Relaxed structures: P21/c LaVO4(010) on Pnma Sr2Sn(001)

2 cells of LaVO4(010) on 2 of Sr2Sn(001), with [001] along [100]; the film is strained by +1.9% and −3.1% in the plane and +0.7% along its normal. The learned potential PET-MAD placed the film on the substrate, for up to three pairs of terminations. DFT then relaxed up to 6 Å on each side of the interface, with the rest of the substrate held and the rest of the film rigid, and the same atoms of each slab alone.

The interface (20 La, 80 O, 20 Sn, 40 Sr and 20 V atoms), relaxed in r2SCAN+rVV10:
180
Lattice="0 8.3881 0 -10.7009 0 0 0 0 56" pbc="T T F"
Sr -6.688 3.938 6.589
Sr -1.338 3.938 6.589
Sn -9.364 2.15 7.33
Sn -4.013 2.15 7.33
Sr -9.37 7.216 7.302
Sr -4.02 7.216 7.302
Sr -6.691 1.193 9.002
Sr -1.341 1.193 9.002
Sn -6.693 6.256 9.22
Sn -1.342 6.256 9.22
Sr -9.364 4.05 10.075
Sr -4.014 4.05 10.075
Sr -9.363 8.209 11.441
Sr -4.013 8.209 11.441
Sn -6.688 2.107 12.188
Sn -1.338 2.107 12.188
Sr -6.688 5.503 12.522
Sr -1.338 5.503 12.522
Sr -9.363 2.885 14.008
Sr -4.013 2.885 14.008
Sn -9.363 6.281 14.343
Sn -4.013 6.281 14.343
Sr -6.688 0.179 15.09
Sr -1.338 0.179 15.09
Sr -6.688 4.373 16.48
Sr -1.338 4.373 16.48
Sn -9.363 2.087 17.227
Sn -4.013 2.087 17.227
Sr -9.363 7.079 17.561
Sr -4.013 7.079 17.561
Sr -6.688 1.309 19.047
Sr -1.338 1.309 19.047
Sn -6.688 6.301 19.381
Sn -1.338 6.301 19.381
Sr -9.363 4.015 20.128
Sr -4.013 4.015 20.128
Sr -9.363 8.209 21.518
Sr -4.013 8.209 21.518
Sn -6.688 2.107 22.265
Sn -1.338 2.107 22.265
Sr -6.688 5.503 22.6
Sr -1.338 5.503 22.6
Sr -9.363 2.885 24.086
Sr -4.013 2.885 24.086
Sn -9.363 6.281 24.42
Sn -4.013 6.281 24.42
Sr -6.688 0.179 25.167
Sr -1.338 0.179 25.167
Sr -6.768 4.399 26.467
Sr -1.302 4.167 26.664
Sn -4.039 1.975 27.189
Sn -9.44 2.059 27.306
Sr -9.465 7.134 27.649
Sr -3.86 7.219 27.676
Sr -6.842 1.216 29.145
Sn -6.641 6.309 29.242
Sr -4.137 4.19 29.493
Sn -1.292 5.977 29.546
Sr -1.188 0.943 30.134
Sr -9.165 4.308 30.169
O -8.014 1.078 31.303
O -10.32 2.729 31.662
O -3.611 4.458 31.696
O -10.532 0.162 32.235
V -9.372 1.408 32.315
O -4.1 7.377 32.276
O -2.492 1.457 32.444
O -8.282 4.879 32.443
La -6.648 7.662 32.525
La -1.558 3.81 32.699
V -4.111 5.753 32.721
O -5.517 1.352 33.003
O -5.731 5.498 33.177
O -0.116 5.566 33.481
V -3.848 1.48 33.563
V -9.115 5.59 33.741
O -8.646 1.711 33.849
La -1.435 7.63 33.799
La -6.663 3.38 33.928
O -2.863 5.617 33.943
O -8.674 7.24 33.906
O -3.897 3.07 34.163
O -3.323 0.458 34.839
O -1.112 3.336 35.014
O -8.49 4.674 35.053
O -6.324 7.591 35.052
O -0.355 0.61 35.521
O -5.678 4.75 35.752
La -8.425 0.269 36.034
V -0.449 2.212 36.14
O -6.903 2.273 36.064
O -1.564 6.558 36.119
La -3.095 4.447 36.169
V -5.776 6.415 36.177
O -9.554 2.458 36.63
O -4.171 6.666 36.656
O -9.577 6.707 36.913
O -4.2 2.466 36.99
V -5.821 2.184 37.416
V -0.47 6.378 37.416
La -3.068 0.27 37.471
O -1.53 2.284 37.479
La -8.418 4.464 37.471
O -6.881 6.478 37.479
O -5.717 0.539 37.839
O -0.367 4.733 37.839
O -8.541 0.471 38.575
O -6.485 3.205 38.629
O -3.191 4.665 38.575
O -1.134 7.399 38.629
O -9.313 3.139 39.366
O -3.962 7.333 39.366
O -2.792 1.389 39.729
La -1.258 3.405 39.733
O -8.142 5.583 39.729
La -6.608 7.599 39.733
V -9.206 1.493 39.786
V -3.856 5.687 39.786
O -0.102 1.162 40.224
O -5.452 5.356 40.224
O -5.453 1.16 40.636
O -0.102 5.354 40.636
O -8.144 1.39 41.128
V -3.856 1.493 41.071
La -6.607 3.405 41.124
O -2.793 5.584 41.128
V -9.207 5.688 41.071
La -1.257 7.599 41.124
O -3.963 3.14 41.492
O -9.313 7.334 41.492
O -1.142 3.206 42.231
O -6.493 7.4 42.231
O -3.191 0.473 42.282
O -8.541 4.667 42.282
O -0.366 0.539 43.018
O -5.717 4.733 43.018
La -8.422 0.273 43.386
V -0.472 2.185 43.44
O -6.885 2.287 43.382
La -3.072 4.467 43.386
V -5.822 6.379 43.44
O -1.534 6.481 43.382
O -9.577 2.521 43.875
O -4.227 6.715 43.875
O -4.2 2.462 44.248
O -9.55 6.656 44.248
V -5.802 2.203 44.705
V -0.452 6.397 44.705
La -3.063 0.27 44.789
O -1.536 2.337 44.769
La -8.414 4.464 44.789
O -6.886 6.531 44.769
O -5.744 0.594 45.207
O -0.394 4.788 45.207
O -8.663 0.404 45.879
O -6.429 3.253 45.921
O -3.312 4.598 45.879
O -1.079 7.447 45.921
O -9.398 3.096 46.566
O -4.048 7.29 46.566
O -2.791 1.391 46.941
O -8.142 5.585 46.941
La -1.324 3.437 47.043
La -6.675 7.631 47.043
V -9.19 1.507 47.1
V -3.839 5.701 47.1
O -0.043 1.227 47.787
O -5.394 5.421 47.787
O -7.888 1.412 48.179
O -2.538 5.606 48.179
O -5.314 0.862 48.25
La -6.292 3.255 48.338
O -10.665 5.056 48.25
La -0.942 7.449 48.338
V -3.649 1.274 48.436
V -8.999 5.468 48.436
O -3.792 2.895 48.901
O -9.143 7.089 48.901
O -2.686 0.252 49.404
O -8.037 4.447 49.404

The strained slab of P21/c LaVO4(010) alone (20 La, 80 O and 20 V atoms), relaxed in r2SCAN+rVV10:
120
Lattice="0 8.3881 0 -10.7009 0 0 0 0 32" pbc="T T F"
O -8.021 0.256 7.039
O -2.67 4.451 7.033
O -9.056 2.91 7.59
O -3.701 7.104 7.594
V -8.967 1.275 8.025
V -3.614 5.468 8.023
La -0.911 3.27 8.089
La -6.259 7.462 8.089
O -10.639 0.887 8.218
O -2.526 1.448 8.241
O -5.286 5.08 8.216
O -7.873 5.64 8.243
O -5.383 1.239 8.598
O -0.03 5.434 8.596
V -3.834 1.512 9.316
V -9.183 5.707 9.316
La -6.689 3.434 9.379
La -1.339 7.628 9.378
O -8.103 1.35 9.513
O -2.746 5.536 9.509
O -4.05 3.082 9.896
O -9.398 7.278 9.895
O -3.321 0.393 10.528
O -1.046 3.242 10.509
O -8.673 4.588 10.528
O -6.396 7.437 10.509
O -0.406 0.582 11.238
O -5.757 4.777 11.238
O -6.852 2.339 11.646
O -1.502 6.532 11.646
La -8.379 0.253 11.67
V -0.424 2.194 11.734
La -3.029 4.447 11.67
V -5.774 6.389 11.734
O -9.518 2.444 12.194
O -4.168 6.638 12.193
O -4.184 2.501 12.611
O -9.535 6.695 12.61
La -3.053 0.281 13.043
V -5.806 2.195 12.988
La -8.403 4.475 13.043
V -0.455 6.389 12.988
O -1.515 2.294 13.05
O -6.866 6.488 13.05
O -5.702 0.55 13.411
O -0.352 4.744 13.411
O -8.526 0.482 14.147
O -3.176 4.676 14.147
O -6.47 3.216 14.2
O -1.119 7.41 14.2
O -9.298 3.15 14.938
O -3.947 7.344 14.938
O -2.777 1.4 15.301
La -1.243 3.416 15.305
O -8.127 5.594 15.301
La -6.593 7.61 15.305
V -9.191 1.504 15.358
V -3.841 5.698 15.358
O -0.087 1.173 15.796
O -5.437 5.367 15.796
O -5.438 1.171 16.208
O -0.087 5.365 16.208
V -3.841 1.504 16.643
V -9.192 5.698 16.643
O -8.129 1.401 16.7
La -6.593 3.416 16.695
O -2.778 5.595 16.7
La -1.242 7.61 16.695
O -3.948 3.15 17.064
O -9.298 7.344 17.064
O -1.127 3.217 17.803
O -6.478 7.411 17.803
O -3.176 0.483 17.854
O -8.526 4.677 17.854
O -0.351 0.55 18.59
O -5.702 4.744 18.59
La -8.407 0.284 18.958
V -0.457 2.196 19.012
O -6.87 2.298 18.954
La -3.057 4.478 18.958
V -5.807 6.39 19.012
O -1.519 6.492 18.954
O -9.562 2.531 19.447
O -4.212 6.725 19.447
O -4.185 2.473 19.82
O -9.535 6.667 19.82
V -5.787 2.214 20.277
O -1.521 2.348 20.341
V -0.437 6.408 20.277
O -6.872 6.542 20.341
La -3.048 0.281 20.361
La -8.399 4.475 20.361
O -5.729 0.605 20.779
O -0.379 4.799 20.779
O -8.648 0.414 21.45
O -6.414 3.263 21.493
O -3.297 4.608 21.45
O -1.064 7.457 21.493
O -9.383 3.107 22.138
O -4.033 7.301 22.138
O -2.776 1.402 22.513
O -8.127 5.596 22.513
La -1.309 3.448 22.615
La -6.66 7.642 22.615
V -9.175 1.517 22.672
V -3.824 5.711 22.672
O -0.029 1.237 23.359
O -5.379 5.431 23.359
O -5.299 0.873 23.822
O -7.873 1.423 23.751
O -10.65 5.067 23.822
O -2.522 5.617 23.751
La -6.277 3.266 23.91
La -0.927 7.46 23.91
V -3.634 1.285 24.008
V -8.984 5.479 24.008
O -3.777 2.905 24.473
O -9.128 7.099 24.473
O -2.671 0.263 24.976
O -8.022 4.457 24.976
